Relaxed structures: LaTa on amorphous HfSiO4

The learned potential PET-MAD made the oxide and the electrode by melting and quenching. DFT then relaxed the atoms toward forces of 0.1 eV/Å.

A periodic stack of oxide and electrode (Hf19La22O76Si19Ta22), relaxed in r2SCAN:
158
Lattice="10.5 0 0 0 10.5 0 0 0 26.1364" pbc="T T T"
O 7.451 6.559 0.279
O 6.66 1.868 0.53
O 5.608 8.61 0.473
Si 10.316 1.141 0.748
O 1.615 8.438 0.785
Hf 5.396 0.222 1.015
Hf 10.098 7.687 1.105
Si 6.83 7.782 1.149
O 1.329 0.849 1.308
O 8.194 8.697 1.338
O 0.026 5.792 1.434
O 3.854 6.329 1.365
O 5.767 4.439 1.535
O 3.192 3.727 1.648
O 9.213 1.115 1.903
Si 4.242 4.908 1.974
O 3.763 10.113 1.984
Hf 3.203 1.827 2.159
Hf 6.845 2.991 2.242
O 8.548 4.037 2.209
Hf 1.95 9.45 2.525
Si 9.646 5.14 2.64
O 6.391 7.22 2.617
O 10.394 9.102 2.646
O 6.678 0.141 2.66
O 5.016 2.039 2.987
O 8.882 6.563 3.048
Hf 8.586 10.024 3.052
O 4.368 5.13 3.582
Si 7.519 7.095 3.789
O 2.312 7.99 3.803
O 0.025 4.707 3.927
O 2.301 0.468 3.966
O 7.823 8.562 4.332
O 6.898 3.265 4.441
O 8.547 0.672 4.735
La 6.032 0.876 4.912
O 7.09 5.962 4.874
Si 3.982 5.314 5.095
Si 2.537 7.771 5.372
O 2.659 4.486 5.492
Si 6.731 4.499 5.463
Si 2.526 0.323 5.569
O 3.911 6.869 5.607
Hf 0.715 5.005 5.751
O 5.165 4.6 5.994
O 3.88 1.069 6.062
Hf 9.759 1.3 6.131
O 1.357 6.903 6.057
O 2.717 9.243 6.063
O 1.195 0.832 6.353
O 9.871 3.303 6.381
O 7.487 4.331 6.901
O 9.807 5.672 7.108
Si 9.044 4.288 7.443
La 3.494 3.218 7.648
La 5.334 6.942 8.482
La 4.701 10.272 8.512
La 8.355 10.125 8.834
La 0.979 6.546 8.947
La 0.976 9.987 8.876
O 9.038 3.834 8.965
La 6.692 3.174 9.396
La 0.913 2.772 9.586
Ta 3.641 4.759 10.514
Ta 4.484 2.044 10.799
Ta 3.537 7.562 10.801
La 8.799 8.082 11.29
Ta 5.682 9.309 11.297
Ta 3.017 10.424 11.364
Ta 1.221 5.419 11.732
Ta 0.233 0.464 11.828
La 7.758 1.236 12.207
La 9.271 4.112 12.154
La 6.261 6.115 12.265
Ta 1.406 8.351 12.311
Ta 2.362 2.695 12.533
Ta 5.18 3.517 13.105
Ta 3.229 5.762 13.288
Ta 4.773 0.852 13.505
Ta 4.141 8.482 13.465
Ta 10.29 6.767 13.891
Ta 6.788 9.218 13.89
Ta 9.939 9.647 14.04
Ta 2.168 0.105 14.141
Ta 0.081 1.859 14.339
Ta 1.19 4.44 14.591
Ta 1.977 7.895 15.075
Ta 3.254 2.664 15.181
La 7.16 1.708 15.544
La 5.276 6.003 15.721
La 8.875 4.782 15.893
La 8.554 8.862 16.431
La 4.547 9.742 16.453
Ta 1.082 2.743 16.762
O 7.638 6.544 17.136
La 1.244 10.088 17.248
La 1.946 5.674 17.535
La 3.79 2.253 18.736
Si 7.296 6.925 18.657
O 7.373 8.568 18.745
O 5.819 6.452 19.054
La 10.247 2.737 19.214
O 8.411 6.352 19.716
O 0.061 8.083 19.897
Hf 4.775 5.117 20.043
O 2.772 5.663 19.964
O 4.941 10.01 20.035
O 5.941 3.397 20.073
Hf 6.918 9.621 20.396
O 0.188 5.524 20.544
Si 9.737 6.835 20.489
O 2.372 9.465 20.79
O 7.108 1.025 20.962
O 8.542 2.96 21.012
O 1.573 3.456 20.957
Si 1.699 5.073 21.024
O 3.292 1.349 21.139
Si 6.917 2.67 21.11
Si 3.734 10.268 21.101
O 0.35 0.922 21.248
Hf 0.491 9.295 21.492
O 6.908 8.236 21.767
O 4.709 5.079 21.979
O 9.423 7.407 22.033
Hf 9.014 1.195 22.103
Hf 1.807 2.053 22.455
O 2.03 5.542 22.523
O 4.426 9.93 22.573
O 6.525 2.694 22.671
Si 7.973 7.679 22.839
O 1.308 8.215 23.036
O 10.309 2.485 23.36
O 7.611 6.218 23.377
O 10.216 10.112 23.375
O 2.969 3.077 23.584
Hf 3.917 4.761 23.723
O 2.372 0.47 23.781
O 8.086 0.802 24.05
Si 3.908 10.418 24.026
Hf 1.056 6.422 24.126
O 8.128 8.703 24.121
Si 9.015 10.018 24.458
Hf 6.529 2.194 24.61
O 10.4 4.84 24.615
Si 9.806 3.374 24.684
O 5.111 6.407 24.686
O 5.09 0.697 24.844
O 8.145 3.586 24.821
O 5.473 3.88 24.796
Hf 1.391 9.178 24.865
Hf 6.867 5.409 24.961
O 2.663 5.688 25.052
O 3.489 9.227 25.053
O 10.326 7.72 25.253
Hf 3.691 7.295 25.818
O 9.908 10.295 25.85
O 10.262 2.461 25.964

A periodic stack of oxide and electrode (Hf19La22O76Si19Ta22), relaxed in r2SCAN:
158
Lattice="10.5 0 0 0 10.5 0 0 0 26.4347" pbc="T T T"
O 2.908 10.068 0.144
O 3.824 2.359 0.322
Si 3.136 3.878 0.497
O 7.737 8.325 0.564
Hf 1.488 8.919 0.808
Hf 5.924 8.905 0.752
O 10.067 2.681 1.073
Hf 8.943 6.91 1.127
Si 9.844 1.082 1.249
Hf 5.356 1.599 1.528
O 10.01 5.092 1.494
O 0.72 0.292 1.619
O 6.423 3.213 1.613
O 7.371 5.801 1.719
O 6.604 -0.001 2.114
O 3.007 4.138 2.088
O 10.347 8.159 2.161
O 5 8.03 2.271
Si 6.903 4.485 2.525
O 8.911 1.084 2.607
O 2.714 9.097 2.845
Hf 10.015 3.725 2.909
O 4.082 1.28 3.022
Si 7.731 0.135 3.299
O 1.346 2.502 3.319
Hf 2.055 0.491 3.416
O 8.172 3.965 3.403
Si 2.263 3.875 3.473
O 5.669 4.793 3.546
Si 4.086 8.417 3.545
O 8.468 9.225 3.647
Si 10.024 8.7 3.721
O 1.058 4.944 3.772
O 0.474 9.915 4.269
O 6.953 0.799 4.517
O 4.84 9.463 4.503
O 3.36 3.86 4.617
O 3.674 7.195 4.556
O 10.084 7.379 4.638
Si 4.936 4.194 4.849
Hf 4.947 0.885 5.004
O 2.743 0.726 5.22
O 5.558 2.865 5.453
Hf 0.452 5.922 5.669
O 4.943 5.371 5.979
Si 3.782 6.578 6.08
O 2.301 6.008 6.407
La 1.094 0.479 6.905
O 4.986 0.734 6.991
O 9.749 6.062 7.21
La 7.161 6.296 7.276
O 4.455 7.396 7.29
La 6.272 2.725 8.017
Si 3.669 1.137 8.249
La 9.58 3.753 8.344
La 5.467 9.282 8.279
La 10.002 7.327 9.304
La 2.428 3.209 9.943
La 4.032 6.404 10.058
Ta 7.396 5.024 10.184
La 2.382 9.825 10.345
Ta 10.214 0.773 10.488
Ta 5.175 1.42 10.528
Ta 7.054 7.649 10.723
Ta 7.601 10.343 10.709
Ta 8.12 2.478 11.106
Ta 10.309 4.535 11.438
Ta 9.672 8.722 11.798
Ta 5.151 9.573 11.851
Ta 5.558 3.773 11.974
Ta 1.219 6.619 12.479
Ta 0.599 2.283 12.639
Ta 8.565 6.255 12.574
Ta 3.739 1.568 12.91
Ta 2.735 4.194 12.933
Ta 9.149 0.534 13.303
Ta 6.504 1.22 13.264
Ta 7.357 8.923 13.389
La 1.697 9.664 13.434
Ta 7.918 3.744 13.533
La 5.232 6.581 13.559
Ta 10.481 4.598 14.248
Ta 5.033 3.461 14.597
Ta 2.239 5.981 14.896
La 9.789 7.71 14.984
La 4.921 9.837 15.421
La 1.897 2.338 15.589
La 8.236 2.388 16.104
La 8.002 9.716 16.514
La 7.743 5.546 16.673
La 4.422 5.506 16.916
La 2.087 8.808 17.199
La 5.082 1.93 17.541
La 1.054 5.378 17.47
O 0.791 0.974 18.928
O 1.13 8.957 19.292
O 10.413 3.6 19.549
O 8.111 4.906 19.574
O 10.382 6.258 19.746
La 5.391 8.137 19.818
Si 0.842 2.318 19.897
O 4.983 2.533 19.991
O 2.374 2.847 19.954
Hf 6.304 4.189 20.159
Si 9.586 4.915 20.189
Si 0.582 10.308 20.161
O 9.57 9.678 20.409
O 5.169 5.731 20.682
Hf 1.041 7.581 20.817
Si 3.644 2.418 20.896
O 3.079 7.858 21.06
O 0.328 1.365 21.153
O 1.427 9.751 21.555
O 3.224 1.103 21.718
O 1.658 5.718 21.746
O 7.399 7.759 21.695
O 9.698 4.799 21.819
O 7.098 3.674 21.89
O 7.251 0.057 22.036
O 3.906 3.648 21.992
Hf 3.679 6.138 21.974
Hf 8.799 9.236 22.114
Hf 3.409 9.518 22.348
O 1.23 3.253 22.492
Si 0.644 4.715 22.585
O 10.315 7.793 22.606
O 4.948 7.744 22.702
Hf 1.175 1.338 23.109
Si 6.535 7.58 23.078
Si 6.646 10.497 23.522
O 9.766 10.459 23.53
Si 3.952 3.553 23.648
O 5.026 0.071 23.681
O 2.529 7.517 23.732
Hf 7.106 4.187 23.764
O 3.681 5.167 23.823
O 6.748 6.143 23.77
O 7.095 8.904 23.937
O 2.395 10.445 23.956
O 0.528 5.253 24.103
O 2.957 2.406 24.197
O 5.419 3.24 24.233
O 7.566 1.045 24.412
Hf 0.596 7.41 24.511
O 10.375 2.057 24.599
Si 9.188 0.92 24.754
O 8.517 3.871 25.046
Hf 3.758 0.756 25.277
Hf 3.648 6.642 25.363
O 5.005 7.939 25.726
O 0.302 8.939 25.693
O 9.726 6.396 25.813
Hf 10.254 4.296 25.952
O 1.707 3.946 26.225
O 9.148 0.522 26.338
O 5.446 0.306 26.386
O 4.133 5.015 26.396
O 2.022 7.141 26.36

A periodic stack of oxide and electrode (Hf19La22O76Si19Ta22), relaxed in r2SCAN:
158
Lattice="10.5 0 0 0 10.5 0 0 0 26.0903" pbc="T T T"
O 5.616 9.372 0.088
Hf 1.123 2.183 0.321
O 3.63 5.302 0.299
Hf 10.219 5.918 0.565
O 9.739 1.86 0.79
O 1.252 7.247 0.761
Si 2.163 8.557 0.91
O 8.118 9.627 1.013
O 5.807 6.932 1.294
Si 5.235 8.447 1.371
O 8.899 6.932 1.52
O 3.637 8.166 1.595
O 1.47 9.691 1.879
O 2.147 2.301 2.02
O 7.558 2.652 1.991
Hf 4.485 5.646 1.962
O 0.22 4.733 2.13
O 4.643 3.404 2.296
Hf 8.224 8.399 2.65
O 6.037 9.062 2.63
Si 6.246 3.241 2.74
O 4.319 0.901 2.834
Si 3.47 2.25 2.868
O 6.458 4.86 2.984
Si 0.687 9.826 3.321
O 10.005 8.748 3.417
O 10.496 0.791 3.475
Hf 8.726 1.583 3.604
O 3.386 6.005 3.554
Si 0.025 4.887 3.699
O 7.762 10.419 3.836
Hf 5.657 0.042 4.016
O 6.306 2.3 4.038
O 8.93 4.84 4.055
O 7.469 7.09 4.084
Si 7.449 5.516 4.222
O 0.841 6.155 4.323
O 3.141 2.66 4.417
O 0.606 3.578 4.521
O 1.771 9.674 4.537
O 4.41 9.191 4.692
Si 2.395 6.168 4.827
Si 1.999 3.34 5.361
Si 2.999 9.092 5.42
O 8.534 2.114 5.486
O 6.791 4.842 5.549
O 2.701 7.492 5.722
O 2.577 4.838 5.779
O 5.871 0.722 5.966
Hf 6.519 2.778 6.159
O 1.645 2.581 6.726
O 3.161 9.885 6.847
La 7.904 10.434 7.282
O 4.961 2.91 7.386
La 9.612 3.227 7.411
Hf 4.657 0.834 7.739
La 6.513 5.819 7.894
La 1.29 0.45 8.252
La 2.943 3.797 8.676
La 3.9 8.093 8.667
La 6.581 2.708 9.696
Ta 6.122 10.208 10.133
Ta 9.46 1.142 10.289
La 9.053 8.755 10.283
La 9.556 4.565 10.379
Ta 3.624 1.038 10.491
Ta 4.477 5.59 10.726
La 1.541 6.739 10.686
Ta 6.387 7.436 10.741
Ta 1.456 9.824 11.16
Ta 1.271 2.33 11.592
Ta 4.094 8.884 11.718
La 6.765 4.644 12.44
Ta 7.953 1.236 12.508
Ta 3.762 3.215 12.595
Ta 5.372 0.922 12.757
Ta 6.646 8.862 12.968
Ta 9.781 3.516 13.167
Ta 1.765 5.107 13.241
Ta 2.685 0.481 13.262
Ta 4.534 6.656 13.34
La 9.407 6.9 13.327
Ta 2.173 8.021 13.723
La 10.245 10.422 13.735
Ta 6.232 2.802 14.634
Ta 1.458 2.786 14.655
Ta 4.44 9.287 14.696
Ta 3.874 4.473 15.08
Ta 3.917 1.782 15.434
La 7.356 10.344 15.425
La 6.675 6.576 15.794
La 0.236 6.04 15.997
La 8.98 3.154 16.087
La 1.704 10.059 16.489
La 3.504 6.966 16.834
La 5.262 0.411 17.678
La 5.721 3.887 17.862
La 2.007 3.369 17.991
O 1.591 5.889 18.155
O 0.44 7.983 19.226
Si 0.806 6.394 19.474
O 9.918 5.559 19.644
O 7.386 7.237 19.931
O 8.799 9.466 19.915
O 6.048 9.598 19.851
O 3.471 10.445 19.99
O 6.468 4.371 20.136
O 0.812 10.379 20.121
Si 10.342 9.07 20.308
O 2.083 2.234 20.355
Si 7.416 8.764 20.421
Hf 8.143 5.477 20.529
O 4.128 7.88 20.527
Si 4.584 9.406 20.629
Si 2.13 0.655 20.677
O 1.696 6.264 20.879
O 3.701 4.58 21.33
Hf 1.73 4.091 21.49
O 8.394 3.717 21.843
O 10.375 8.389 21.759
Hf 5.525 3.872 21.89
O 7.185 8.891 22.04
O 8.27 0.915 22.123
O 5.888 1.96 22.061
Hf 3.773 6.666 22.09
O 4.767 9.909 22.148
O 0.07 2.115 22.23
O 2.148 0.471 22.343
O 5.661 5.915 22.279
O 8.455 6.379 22.308
O 0.143 4.972 22.435
Si 8.951 2.301 22.452
O 2.382 8.168 22.833
Hf 6.528 0.339 22.924
Hf 0.672 6.918 22.854
Si 1.315 1.623 23.206
O 2.195 2.982 23.18
O 2.446 5.699 23.385
Hf 6.853 7.162 23.377
O 4.774 7.775 23.707
Hf 8.948 4.881 23.815
O 4.689 3.554 23.935
Hf 3.579 9.373 23.894
O 8.77 2.737 24.031
O 4.763 0.742 24.26
O 10.166 6.422 24.561
O 0.992 1.121 24.669
Hf 2.887 4.349 24.834
O 7.517 8.363 24.778
O 7.424 0.461 24.869
Si 4.76 2.228 24.969
O 2.582 9.228 25.584
O 3.3 2.442 25.683
O 1.089 4.017 25.687
Si 7.24 9.597 25.772
O 6.049 2.506 25.901
O 8.758 4.465 25.859
Hf 8.102 2.53 25.975

A periodic stack of oxide and electrode (Hf19La22O76Si19Ta22), relaxed in r2SCAN:
158
Lattice="10.5 0 0 0 10.5 0 0 0 25.8962" pbc="T T T"
O 8.609 2.281 0.122
Si 10.213 2.337 0.108
O 0.368 0.845 0.202
Hf 4.263 2.067 0.313
O 3.192 0.086 0.38
O 9.369 7.176 0.641
O 1.344 5.292 0.782
O 6.075 2.542 0.867
Si 7.576 3.009 1.136
O 7.856 4.581 1.146
O 9.115 9.69 1.205
O 6.514 7.632 1.335
Hf 0.768 7.04 1.42
O 0.178 3.021 1.531
Si 10.498 10.381 1.454
O 1.282 9.267 1.561
Hf 2.216 3.744 1.825
Si 2.858 9.864 1.829
O 3.284 2.093 2.016
O 4.101 8.905 2.04
Hf 8.125 6.309 2.053
O 3.591 5.189 2.257
O 8.055 2.37 2.639
O 6.598 0.06 2.817
O 0.064 0.685 2.864
O 10.005 6.204 2.918
Hf 5.737 8.748 3.125
O 1.945 6.979 3.33
O 2.589 10.437 3.39
Si 3.409 6.219 3.486
O 7.69 7.973 3.529
Si 7.219 1.297 3.612
Hf 10.152 2.737 3.596
O 1.214 4.06 3.637
O 7.27 5.422 3.714
O 4.728 7.045 3.939
O 10.182 8.643 4.379
O 8.547 0.824 4.55
O 6.266 2.064 4.622
Hf 0.676 5.923 4.72
Si 8.722 8.077 4.743
O 4.847 9.683 4.717
Hf 0.648 10.39 4.739
Si 3.51 0.036 4.817
O 9.161 3.996 4.796
O 3.052 5.37 4.881
O 0.871 1.906 5.001
Si 8.035 5.13 5.077
O 3.715 1.588 5.26
O 9.033 6.557 5.387
Hf 2.467 3.352 5.637
O 2.301 9.974 5.778
O 8.006 9.054 5.871
Si 8.407 0.162 6.072
O 0.906 4.562 6.153
La 4.944 5.973 6.299
O 7.099 5.036 6.373
O 9.983 0.058 6.498
Hf 5.484 2.039 6.488
O 4.362 3.714 6.561
O 7.365 1.016 6.927
La 9.7 8.093 7.975
La 1.561 0.655 8.109
La 0.711 4.6 8.506
La 2.06 7.871 9.013
La 8.292 1.68 9.274
La 7.264 5.259 9.257
La 3.767 3.481 9.365
La 5.107 0.513 10.312
La 7.478 8.752 10.436
Ta 10.482 9.842 10.884
Ta 0.812 2.315 11.093
Ta 10.011 6.948 11.078
Ta 2.5 10.479 11.173
La 4.258 6.778 11.311
Ta 9.243 4.267 11.515
Ta 6.303 3.582 11.713
Ta 1.501 5.07 11.778
Ta 8.87 1.498 12.315
Ta 7.182 6.102 12.588
Ta 3.028 2.632 12.663
Ta 1.444 8.01 12.729
Ta 9.155 9.182 13.231
Ta 0.942 0.493 13.468
Ta 6.292 8.514 13.464
Ta 3.501 9.79 13.58
La 6.09 1.215 13.796
Ta 0.342 3.304 13.811
Ta 9.853 6.255 13.81
Ta 4.879 4.495 13.932
Ta 7.99 3.816 14.008
Ta 2.061 5.452 14.438
Ta 4.146 7.128 14.391
Ta 9.267 1.324 15.018
La 2.969 2.168 15.747
La 6.987 6.131 15.866
La 1.256 8.694 15.929
La 4.919 9.296 16.156
La 8.453 9.133 16.436
La 10.145 5.016 16.63
La 6.968 2.601 17.102
La 3.486 5.701 17.363
La 0.391 2.218 17.982
O 10.439 8.643 18.497
La 3.697 0.1 19.057
Si 1.378 7.695 19.096
O 8.221 9.853 19.26
O 6.435 1.278 19.436
O 4.48 2.914 19.507
Si 9.812 9.678 19.576
O 0.158 0.531 19.81
O 0.942 3.804 19.879
O 0.543 6.599 20.043
O 2.016 8.936 20.111
Si 7.066 10.487 20.23
O 5.787 9.441 20.305
Si 5.75 2.484 20.409
Hf 2.709 3.132 20.579
O 6.92 3.586 20.588
O 2.602 1.105 20.976
O 3.399 5.019 21.102
O 9.967 9.073 21.107
Hf 0.268 5.061 21.312
O 4.67 7.332 21.42
Hf 1.261 10.306 21.549
O 7.569 0.379 21.685
Si 5.722 8.518 21.692
O 5.231 1.834 21.767
O 8.831 5.773 21.83
O 7.232 8.051 21.937
Si 4.279 5.902 22.12
O 9.547 3.481 22.296
Hf 7.43 4.283 22.34
Hf 9.132 7.712 22.301
O 1.516 3.607 22.395
O 5.646 5.216 22.63
O 0.682 6.726 22.67
O 0.446 1.143 22.792
O 5.155 9.526 22.845
Si 0.283 2.724 23.053
O 2.232 8.986 23.147
Hf 6.477 1.004 23.317
O 3.249 6.402 23.397
Si 1.873 7.378 23.537
O 7.174 2.81 23.579
O 9.599 8.604 23.947
O 4.651 1.032 24.431
Hf 3.831 9.706 24.388
O 0.249 3.028 24.662
O 7.293 10.319 24.696
O 7.097 7.37 24.772
O 1.721 7.34 25.142
O 4.621 8.229 25.329
Hf 8.358 8.822 25.411
O 3.216 3.665 25.801
Hf 3.161 5.843 25.766
O 5.152 5.781 25.831
Si 5.844 7.207 25.758

A periodic stack of oxide and electrode (Hf19La22O76Si19Ta22), relaxed in r2SCAN:
158
Lattice="10.5 0 0 0 10.5 0 0 0 27.0591" pbc="T T T"
Hf 8.72 6.145 0.105
O 10.169 2.765 0.281
O 1.715 10.046 0.273
O 7.269 4.851 0.493
O 4.5 8.533 0.526
Si 6.016 3.903 0.849
O 4.556 4.738 0.989
O 9.725 0.007 1.372
Hf 1.231 6.835 1.526
O 7.816 7.417 1.596
O 3.312 6.68 1.743
O 9.97 5.849 1.918
Hf 8.071 9.385 1.903
Si 1.986 10.084 1.896
Hf 10.108 1.889 2.012
Si 4.836 9.129 2.037
O 6.221 9.987 1.993
O 1.918 4.65 2.162
Si 3.472 5.127 2.22
O 6.152 3.215 2.285
O 1.169 8.764 2.409
O 3.518 10.002 2.393
O 1.4 0.936 2.609
O 8.295 1.838 2.799
O 5.112 7.997 3.156
Si 7.338 3.026 3.393
O 8.158 4.444 3.438
Hf 8.136 6.475 3.489
O 1.411 6.712 3.636
O 8.985 8.569 3.587
O 0.223 2.891 3.67
O 4.105 4.892 3.679
Hf 0.431 4.918 3.776
Hf 0.337 8.226 4.491
Hf 1.546 1.649 4.734
O 9.687 6.261 4.708
O 6.666 2.65 4.798
O 6.934 6.864 4.971
O 3.446 1.783 5.063
O 1.881 4.384 5.1
Hf 5.063 7.665 5.106
O 0.893 10.173 5.081
Si 3.392 4.979 5.187
O 4.15 9.384 5.511
O 3.537 6.527 5.64
Hf 5.11 2.292 5.957
O 4.309 4.149 6.212
O 0.62 1.714 6.448
O 0.327 7.898 6.431
Si 0.23 0.068 6.75
Si 4.839 9.694 6.948
O 5.623 0.611 6.959
La 8.458 7.844 7.006
O 5.93 8.435 6.965
O 3.831 9.56 8.201
La 1.775 8.039 8.373
La 4.107 4.299 8.755
La 9.384 0.354 9.386
La 6.162 1.491 9.375
La 0.222 4.536 9.354
La 2.746 0.797 9.696
La 7.124 4.942 9.663
La 5.794 8.385 9.837
Ta 9.078 7.303 10.436
Ta 3.626 6.053 10.749
Ta 1.022 6.656 11.517
Ta 0.248 9.472 11.597
Ta 3.196 8.605 11.706
La 1.978 3.419 12.08
La 8.953 2.172 12.249
La 5.529 3.372 12.23
Ta 4.893 0.292 12.257
Ta 9.286 5.108 12.331
Ta 7.686 9.801 12.392
La 6.216 6.734 13.191
Ta 2.155 0.493 13.261
Ta 9.324 7.67 13.274
Ta 3.277 6.25 13.485
Ta 1.547 8.402 13.855
Ta 9.789 10.253 14.285
Ta 0.708 5.806 14.411
Ta 4.484 9.217 14.425
Ta 6.736 0.715 14.534
Ta 4.062 1.498 14.814
La 0.349 2.925 15.086
Ta 7.555 8.797 15.242
Ta 8.562 5.973 15.277
La 6.928 3.488 15.776
Ta 1.974 10.12 16.023
Ta 10.361 8.01 16.102
Ta 2.888 7.583 16.159
La 3.331 4.61 16.322
La 5.021 10.369 17.343
La 9.194 0.216 17.436
La 6.435 7.157 17.54
La 10.225 5.314 17.898
La 1.99 2.149 17.962
La 1.595 8.734 18.933
Hf 3.641 5.566 19.744
O 9.857 9.789 19.718
O 5.527 6.221 19.756
O 7.853 7.814 19.944
O 8.41 5.065 19.985
Si 9.086 8.633 20.593
O 1.808 2.103 20.717
O 2.088 6.519 20.7
Hf 0.105 1.004 20.819
O 3.743 3.896 20.757
O 9.46 2.632 20.887
O 4.365 1.271 21.003
Si 9.174 4.193 21.114
Hf 6.996 6.232 21.11
O 10.297 7.615 21.054
Si 3.275 2.449 21.258
O 0.046 4.979 21.494
Si 0.775 6.435 21.671
O 8.605 9.692 21.765
O 8.004 4.42 22.307
O 0.762 0.154 22.527
O 5.518 5.968 22.502
O 6.064 9.682 22.55
O 6.895 2.021 22.628
O 7.647 7.469 22.557
Hf 5.295 0.948 22.756
Si 7.536 9.043 22.814
O 3.406 2.408 22.947
O 1.04 6.635 23.254
Si 7.387 3.343 23.415
O 3.51 4.875 23.775
Si 5.104 5.311 23.889
Si 2.887 3.439 24.137
O 6.062 3.983 24.078
Si 1.102 10.422 24.071
O 1.294 3.47 24.253
O 8.064 9.412 24.305
O 2.693 10.444 24.362
O 8.555 3.035 24.48
O 0.527 8.982 24.742
O 5.129 1.046 24.787
O 0.235 0.872 25.167
Hf 1.069 7.01 25.195
O 5.144 6.049 25.331
Hf 10.232 3.288 25.439
O 2.947 7.939 25.478
O 5.781 8.982 25.456
O 3.498 2.974 25.56
Si 7.355 8.749 25.61
O 10.053 5.301 25.79
O 7.799 7.214 25.815
Hf 3.978 9.77 25.794
Si 4.666 1.972 26.06
Hf 10.325 9.85 26.55
O 5.853 2.813 26.739
O 2.038 6.005 26.72
Hf 3.952 6.712 26.74
O 8.183 9.535 26.82
O 4.09 0.83 27.029
O 10.491 7.745 26.971

A periodic stack of oxide and electrode (Hf19La22O76Si19Ta22), relaxed in r2SCAN:
158
Lattice="10.5 0 0 0 10.5 0 0 0 25.9432" pbc="T T T"
Si 3.656 4.177 0.045
O 3.244 5.754 0.024
O 7.184 5.433 0.084
Si 6.356 6.841 0.131
O 3.175 8.449 0.059
Si 2.786 10.027 0.149
Si 6.828 3.856 0.242
O 7.296 8.029 0.617
O 0.001 6.098 0.735
Si 10.222 10.391 0.743
O 6.603 0.353 0.826
Si 3.564 7.086 0.917
O 3.872 0.349 1.018
O 1.389 10.36 1.012
O 5.144 6.87 1.225
O 3.183 3.556 1.469
O 9.524 9.175 1.494
O 9.916 1.212 1.622
O 7.439 3.317 1.618
Si 5.27 0.456 1.842
Hf 7.63 9.281 2.091
O 0.364 3.328 2.159
O 2.721 7.141 2.253
Hf 0.29 5.271 2.516
O 5.558 9.593 2.704
Hf 1.226 1.347 2.803
Hf 8.896 2.7 2.776
O 5.204 1.669 2.851
Si 3.228 3.832 3.055
O 7.97 0.601 3.257
O 2.159 4.971 3.416
O 9.218 4.577 3.619
O 2.74 2.401 3.713
O 4.609 4.097 3.849
O 7.445 8.251 3.8
O 0.492 6.764 3.923
O 1.415 10.38 3.948
O 10.329 1.848 4.237
Hf 2.803 6.902 4.262
O 3.365 8.896 4.286
O 4.923 6.919 4.354
O 7.698 2.68 4.634
Hf 5.315 8.841 4.678
Si 7.559 1.04 4.756
Hf 4.618 2.1 4.793
O 6.077 0.55 5.21
O 7.435 5.996 5.218
Si 7.77 7.58 5.25
Si 0.116 6.982 5.475
Hf 5.304 5.293 5.644
O 9.312 7.953 5.644
Hf 2.321 9.923 5.722
Si 10.108 1.392 5.79
Hf 8.658 4.316 5.782
O 8.669 0.543 5.853
O 3.284 5.684 5.866
O 1.46 7.824 5.885
O 3.494 0.984 5.977
O 6.764 8.382 6.226
O 4.993 3.333 6.299
O 10.243 5.63 6.269
O 0.649 0.431 6.55
O 9.851 2.797 6.547
La 3.1 7.327 7.779
La 5.548 0.183 7.897
La 9.55 9.074 8.104
La 3.261 3.677 8.254
La 6.544 3.951 8.53
La 6.16 7.132 8.745
La 9.001 2.12 8.871
La 0.052 5.339 8.93
La 1.906 0.799 9.059
Ta 1.254 8.143 10.552
Ta 4.095 9.032 10.571
Ta 3.126 6.062 10.682
Ta 7.058 9.472 10.713
Ta 4.259 1.384 10.813
Ta 6.789 1.753 10.92
Ta 9.056 7.392 10.868
Ta 9.925 10.182 11.108
Ta 5.015 4.158 11.172
La 10.193 2.84 11.59
Ta 2.469 3.384 11.667
La 7.824 4.729 11.943
Ta 5.511 7.031 12.013
Ta 2.118 0.118 12.188
Ta 0.82 5.934 12.341
Ta 3.033 7.891 12.919
Ta 8.249 0.551 12.982
Ta 7.932 8.291 13.047
Ta 0.263 8.587 13.306
Ta 3.453 5.13 13.588
La 5.348 10.067 13.721
La 5.656 2.836 14.006
Ta 0.282 0.89 14.068
Ta 2.676 2.026 14.322
Ta 1.09 4.018 14.55
La 9.01 5.928 14.75
Ta 1.789 6.692 15.024
La 5.55 6.714 15.198
La 8.6 2.618 15.291
La 2.421 9.627 15.744
La 8.831 9.371 15.832
La 3.355 4.223 16.867
La 0.809 1.722 17.32
La 0.002 5.663 17.474
La 7.61 2.533 18.162
O 8.88 4.406 19.13
O 9.866 1.74 19.383
O 9.128 7.109 19.465
O 1.967 2.481 19.64
Si 8.352 5.692 19.932
Hf 0.248 3.623 19.969
O 6.763 5.726 20.016
O 7.786 0.761 20.466
O 3.957 4 20.467
O 6.286 2.798 20.7
Si 9.287 1.314 20.844
Si 2.81 2.992 20.925
Si 9.832 7.251 20.985
O 0.908 7.416 21.13
Hf 5.633 4.702 21.271
Si 6.574 1.368 21.399
O 9.269 5.695 21.352
O 5.366 0.337 21.535
O 9.244 2.847 21.512
O 1.588 3.947 21.609
O 10.047 0.321 21.811
O 9.016 8.326 21.854
O 3.19 1.959 22.11
O 2.041 9.806 22.28
O 4.516 6.023 22.384
O 6.565 7.698 22.361
Hf 2.023 7.784 22.741
Hf 3.848 0.172 22.835
O 6.922 4.565 22.786
O 7.302 1.669 22.867
O 4.039 8.452 23.012
Si 5.197 7.287 23.12
Si 7.943 8.197 23.076
Hf 8.399 3.501 23.272
Hf 0.554 0.129 23.511
Hf 1.311 3.864 23.608
O 0.444 2.11 23.702
O 1.489 6.012 23.686
O 7.63 9.587 23.818
O 0.648 8.396 24.044
O 9.919 4.593 24.125
O 8.559 7.133 24.122
O 5.13 0.559 24.324
O 2.476 0.129 24.627
Hf 6.963 0.69 24.699
O 5.596 7.082 24.665
O 2.836 3.516 24.786
Hf 10.316 6.557 24.792
O 7.532 2.843 25.069
O 9.81 0.084 25.159
O 5.229 3.786 25.927
